Relaxed structures from a DFT study of CH3CH adsorbed on Ni-terminated δ-Ni2Si(100) (axes b < a < c)

They can include metastable forms and reference structures, such as a clean host or a free molecule. Learned potentials proposed many of the starting structures, and made any amorphous part.

A slab (C2H4Ni48Si24), relaxed in rev-vdW-DF2 with the first 32 atoms held:
78
Lattice="10.2355 0 0 -0.551 10.2207 0 0 0 22.5" pbc="T T F"
Ni 0.311 1.679 6
Ni 7.85 4.234 6
Ni 5.154 6.789 6
Ni 2.457 9.344 6
Ni 4.737 0.949 6.646
Ni 2.041 3.504 6.646
Ni 9.58 6.059 6.646
Ni 6.883 8.614 6.646
Si 9.008 0.055 6.872
Si 6.311 2.61 6.872
Si 3.615 5.165 6.872
Si 0.918 7.72 6.872
Si 2.542 1.332 7.232
Si -0.155 3.887 7.232
Si 7.384 6.443 7.232
Si 4.687 8.998 7.232
Ni 8.507 2.226 7.459
Ni 5.81 4.782 7.459
Ni 3.114 7.337 7.459
Ni 0.417 9.892 7.459
Ni 6.777 0.401 8.104
Ni 4.081 2.956 8.104
Ni 1.384 5.511 8.104
Ni 8.923 8.067 8.104
Ni 0.762 2.154 8.508
Ni 8.3 4.709 8.508
Ni 5.604 7.264 8.508
Ni 2.907 9.819 8.508
Ni 9.268 0.329 9.154
Ni 6.571 2.884 9.154
Ni 3.874 5.439 9.154
Ni 1.178 7.994 9.154
Si 9.843 6.334 9.349
Si 5.001 1.212 9.363
Si 2.302 3.782 9.351
Si 7.13 8.892 9.358
Si 8.737 2.469 9.788
Si 6.036 5.022 9.788
Si 3.341 7.577 9.781
Si 0.646 10.132 9.787
Ni 2.778 1.585 9.92
Ni 0.083 4.138 9.925
Ni 7.623 6.692 9.919
Ni 4.911 9.235 9.998
Ni 7.196 0.843 10.531
Ni 4.509 3.374 10.536
Ni 9.319 8.517 10.535
Ni 1.82 5.973 10.554
Ni 0.354 1.713 11.044
Ni 7.88 4.277 11.041
Ni 5.189 6.834 11.009
Ni 2.501 9.382 11.013
Ni 4.719 0.92 11.608
Ni 2.013 3.471 11.58
Ni 9.54 6.027 11.577
Ni 6.853 8.599 11.599
Ni 8.488 2.209 12.204
Ni 5.767 4.766 12.2
Si 0.841 7.63 12.24
Ni 0.405 9.85 12.201
Si 2.538 1.299 12.253
Si 6.246 2.566 12.286
Si -0.174 3.868 12.255
Si 3.53 5.089 12.27
Si 7.343 6.439 12.255
Ni 3.069 7.289 12.274
Si 8.418 10.211 12.282
Si 4.708 9.027 12.399
Ni 6.805 0.43 12.896
Ni 4.037 2.928 12.901
Ni 1.323 5.455 12.919
Ni 8.893 8.023 12.894
C 3.986 8.12 13.865
H 4.709 7.398 14.275
H 2.425 9.5 14.499
C 3.107 8.744 14.918
H 2.489 7.979 15.418
H 3.72 9.228 15.699

A slab (C2H4Ni48Si24), relaxed in rev-vdW-DF2 with the first 32 atoms held:
78
Lattice="10.2355 0 0 -0.551 10.2207 0 0 0 22.5" pbc="T T F"
Ni 0.311 1.679 6
Ni 7.85 4.234 6
Ni 5.154 6.789 6
Ni 2.457 9.344 6
Ni 4.737 0.949 6.646
Ni 2.041 3.504 6.646
Ni 9.58 6.059 6.646
Ni 6.883 8.614 6.646
Si 9.008 0.055 6.872
Si 6.311 2.61 6.872
Si 3.615 5.165 6.872
Si 0.918 7.72 6.872
Si 2.542 1.332 7.232
Si -0.155 3.887 7.232
Si 7.384 6.443 7.232
Si 4.687 8.998 7.232
Ni 8.507 2.226 7.459
Ni 5.81 4.782 7.459
Ni 3.114 7.337 7.459
Ni 0.417 9.892 7.459
Ni 6.777 0.401 8.104
Ni 4.081 2.956 8.104
Ni 1.384 5.511 8.104
Ni 8.923 8.067 8.104
Ni 0.762 2.154 8.508
Ni 8.3 4.709 8.508
Ni 5.604 7.264 8.508
Ni 2.907 9.819 8.508
Ni 9.268 0.329 9.154
Ni 6.571 2.884 9.154
Ni 3.874 5.439 9.154
Ni 1.178 7.994 9.154
Si 2.305 3.776 9.347
Si 9.833 6.334 9.335
Si 7.143 8.882 9.329
Si 4.994 1.227 9.35
Si 8.726 2.474 9.793
Si 6.031 5.015 9.786
Si 3.348 7.569 9.795
Si 0.645 10.132 9.789
Ni 2.769 1.572 9.927
Ni 0.084 4.134 9.905
Ni 4.921 9.249 9.908
Ni 7.618 6.69 9.956
Ni 7.192 0.839 10.537
Ni 4.479 3.376 10.53
Ni 1.797 5.951 10.537
Ni 9.351 8.515 10.543
Ni 0.332 1.718 11.047
Ni 2.496 9.37 11.045
Ni 7.895 4.309 11.054
Ni 5.224 6.836 11.054
Ni 6.904 8.597 11.55
Ni 4.711 0.907 11.58
Ni 2.002 3.475 11.575
Ni 9.556 6.081 11.56
Si 8.952 0.017 12.222
Ni 8.459 2.223 12.216
Si -0.191 3.901 12.226
Ni 5.736 4.702 12.178
Ni 3.105 7.293 12.215
Si 0.87 7.658 12.241
Si 4.704 8.96 12.23
Ni 0.388 9.858 12.218
Si 2.513 1.303 12.253
Si 6.219 2.512 12.308
Si 3.523 5.073 12.299
Si 7.315 6.358 12.324
Ni 6.754 0.348 12.895
Ni 4.016 2.893 12.907
Ni 1.336 5.481 12.893
Ni 8.885 8.063 12.969
C 7.7 6.889 14.068
H 6.88 7.488 14.491
H 9.072 5.295 14.65
C 8.429 6.064 15.105
H 9.075 6.689 15.746
H 7.705 5.565 15.774

A slab (C2H4Ni48Si24), relaxed in rev-vdW-DF2 with the first 32 atoms held:
78
Lattice="10.2355 0 0 -0.551 10.2207 0 0 0 22.5" pbc="T T F"
Ni 0.311 1.679 6
Ni 7.85 4.234 6
Ni 5.154 6.789 6
Ni 2.457 9.344 6
Ni 4.737 0.949 6.646
Ni 2.041 3.504 6.646
Ni 9.58 6.059 6.646
Ni 6.883 8.614 6.646
Si 9.008 0.055 6.872
Si 6.311 2.61 6.872
Si 3.615 5.165 6.872
Si 0.918 7.72 6.872
Si 2.542 1.332 7.232
Si -0.155 3.887 7.232
Si 7.384 6.443 7.232
Si 4.687 8.998 7.232
Ni 8.507 2.226 7.459
Ni 5.81 4.782 7.459
Ni 3.114 7.337 7.459
Ni 0.417 9.892 7.459
Ni 6.777 0.401 8.104
Ni 4.081 2.956 8.104
Ni 1.384 5.511 8.104
Ni 8.923 8.067 8.104
Ni 0.762 2.154 8.508
Ni 8.3 4.709 8.508
Ni 5.604 7.264 8.508
Ni 2.907 9.819 8.508
Ni 9.268 0.329 9.154
Ni 6.571 2.884 9.154
Ni 3.874 5.439 9.154
Ni 1.178 7.994 9.154
Si 4.996 1.218 9.336
Si 2.298 3.78 9.342
Si 9.841 6.329 9.347
Si 7.139 8.888 9.326
Si 8.734 2.462 9.792
Si 6.033 5.028 9.791
Si 3.336 7.567 9.783
Si 0.658 10.126 9.789
Ni 2.773 1.585 9.912
Ni 0.072 4.125 9.921
Ni 7.621 6.694 9.916
Ni 4.926 9.245 9.943
Ni 4.493 3.4 10.531
Ni 1.776 5.931 10.524
Ni 9.347 8.51 10.535
Ni 7.19 0.859 10.578
Ni 0.352 1.695 11.05
Ni 7.88 4.271 11.04
Ni 2.536 9.391 11.046
Ni 5.193 6.855 11.059
Ni 6.867 8.64 11.549
Ni 4.758 0.907 11.566
Ni 2.015 3.466 11.568
Ni 9.543 6.031 11.579
Si 9.019 0.01 12.171
Si 2.566 1.3 12.246
Ni 8.483 2.208 12.235
Si 6.254 2.544 12.2
Si -0.175 3.859 12.246
Ni 5.779 4.761 12.22
Si 7.349 6.451 12.228
Ni 3.031 7.258 12.171
Ni 0.442 9.836 12.221
Si 3.538 5.075 12.289
Si 0.822 7.612 12.317
Si 4.597 8.922 12.3
Ni 4.056 2.91 12.873
Ni 1.333 5.439 12.904
Ni 8.874 8.044 12.889
Ni 6.883 0.34 13.012
C 5.323 9.147 13.99
H 5.842 8.271 14.394
H 6.447 0.996 14.603
C 5.751 0.095 14.906
H 4.758 0.573 14.9
H 5.538 10.095 15.927

A slab (C2H4Ni48Si24), relaxed in rev-vdW-DF2 with the first 32 atoms held:
78
Lattice="10.2355 0 0 -0.551 10.2207 0 0 0 22.5" pbc="T T F"
Ni 0.311 1.679 6
Ni 7.85 4.234 6
Ni 5.154 6.789 6
Ni 2.457 9.344 6
Ni 4.737 0.949 6.646
Ni 2.041 3.504 6.646
Ni 9.58 6.059 6.646
Ni 6.883 8.614 6.646
Si 9.008 0.055 6.872
Si 6.311 2.61 6.872
Si 3.615 5.165 6.872
Si 0.918 7.72 6.872
Si 2.542 1.332 7.232
Si -0.155 3.887 7.232
Si 7.384 6.443 7.232
Si 4.687 8.998 7.232
Ni 8.507 2.226 7.459
Ni 5.81 4.782 7.459
Ni 3.114 7.337 7.459
Ni 0.417 9.892 7.459
Ni 6.777 0.401 8.104
Ni 4.081 2.956 8.104
Ni 1.384 5.511 8.104
Ni 8.923 8.067 8.104
Ni 0.762 2.154 8.508
Ni 8.3 4.709 8.508
Ni 5.604 7.264 8.508
Ni 2.907 9.819 8.508
Ni 9.268 0.329 9.154
Ni 6.571 2.884 9.154
Ni 3.874 5.439 9.154
Ni 1.178 7.994 9.154
Si 4.995 1.221 9.348
Si 9.835 6.328 9.273
Si 2.304 3.777 9.368
Si 7.141 8.892 9.368
Si 8.73 2.465 9.791
Si 6.037 5.018 9.79
Si 3.343 7.577 9.781
Si 0.645 10.133 9.781
Ni 2.773 1.581 9.945
Ni 0.08 4.134 9.909
Ni 7.618 6.691 9.909
Ni 4.923 9.242 9.945
Ni 7.194 0.842 10.54
Ni 4.498 3.397 10.541
Ni 1.796 5.953 10.547
Ni 9.341 8.503 10.548
Ni 0.359 1.744 11.029
Ni 5.218 6.84 11.029
Ni 7.891 4.277 11.065
Ni 2.481 9.37 11.079
Ni 9.575 6.054 11.473
Ni 4.715 0.924 11.577
Ni 2 3.513 11.613
Ni 6.895 8.573 11.614
Ni 8.486 2.186 12.219
Si -0.181 3.879 12.233
Ni 5.771 4.759 12.219
Si 7.377 6.416 12.234
Ni 3.123 7.287 12.19
Si 0.874 7.673 12.23
Ni 0.369 9.898 12.193
Si 2.53 1.322 12.273
Si 6.249 2.543 12.265
Si 3.529 5.075 12.303
Si 4.679 8.985 12.274
Si 8.373 10.184 12.303
Ni 6.732 0.371 12.912
Ni 4.053 2.908 12.912
Ni 1.301 5.539 12.978
Ni 8.957 7.984 12.979
C 0.317 7.083 14.029
H 9.822 6.317 14.346
H 1.692 8.557 14.873
C 0.979 7.787 15.205
H 1.527 7.068 15.837
H 0.226 8.281 15.841

A slab (C2H4Ni48Si24), relaxed in rev-vdW-DF2 with the first 32 atoms held:
78
Lattice="10.2355 0 0 -0.551 10.2207 0 0 0 22.5" pbc="T T F"
Ni 0.311 1.679 6
Ni 7.85 4.234 6
Ni 5.154 6.789 6
Ni 2.457 9.344 6
Ni 4.737 0.949 6.646
Ni 2.041 3.504 6.646
Ni 9.58 6.059 6.646
Ni 6.883 8.614 6.646
Si 9.008 0.055 6.872
Si 6.311 2.61 6.872
Si 3.615 5.165 6.872
Si 0.918 7.72 6.872
Si 2.542 1.332 7.232
Si -0.155 3.887 7.232
Si 7.384 6.443 7.232
Si 4.687 8.998 7.232
Ni 8.507 2.226 7.459
Ni 5.81 4.782 7.459
Ni 3.114 7.337 7.459
Ni 0.417 9.892 7.459
Ni 6.777 0.401 8.104
Ni 4.081 2.956 8.104
Ni 1.384 5.511 8.104
Ni 8.923 8.067 8.104
Ni 0.762 2.154 8.508
Ni 8.3 4.709 8.508
Ni 5.604 7.264 8.508
Ni 2.907 9.819 8.508
Ni 9.268 0.329 9.154
Ni 6.571 2.884 9.154
Ni 3.874 5.439 9.154
Ni 1.178 7.994 9.154
Si 2.29 3.779 9.265
Si 7.144 8.886 9.349
Si 5.01 1.218 9.362
Si 9.836 6.336 9.377
Si 8.729 2.463 9.792
Si 6.042 5.017 9.782
Si 3.344 7.585 9.769
Si 0.642 10.125 9.789
Ni 2.786 1.584 9.866
Ni 0.071 4.131 9.925
Ni 7.623 6.687 9.946
Ni 4.925 9.248 9.946
Ni 7.194 0.845 10.544
Ni 1.791 5.959 10.538
Ni 9.343 8.509 10.543
Ni 4.503 3.383 10.591
Ni 7.9 4.278 11.04
Ni 2.518 9.424 11.021
Ni 0.33 1.69 11.063
Ni 5.19 6.822 11.064
Ni 2.011 3.471 11.46
Ni 4.71 0.978 11.619
Ni 9.601 6 11.629
Ni 6.87 8.595 11.58
Si 3.577 5.14 12.042
Si 2.502 1.297 12.136
Ni 8.47 2.2 12.229
Ni 5.811 4.742 12.217
Ni 3.067 7.358 12.174
Ni 0.411 9.823 12.238
Si 6.234 2.534 12.325
Si -0.157 3.848 12.261
Si 7.379 6.426 12.272
Si 0.836 7.596 12.32
Si 4.686 8.994 12.272
Si 8.409 10.206 12.276
Ni 6.762 0.357 12.915
Ni 8.881 8.027 12.915
Ni 3.949 3.02 13.011
Ni 1.484 5.372 12.98
C 2.976 4.576 14.025
H 3.458 2.397 14.543
H 3.628 5.294 14.546
H 1.775 2.905 14.81
C 2.787 3.327 14.845
H 3.117 3.475 15.885
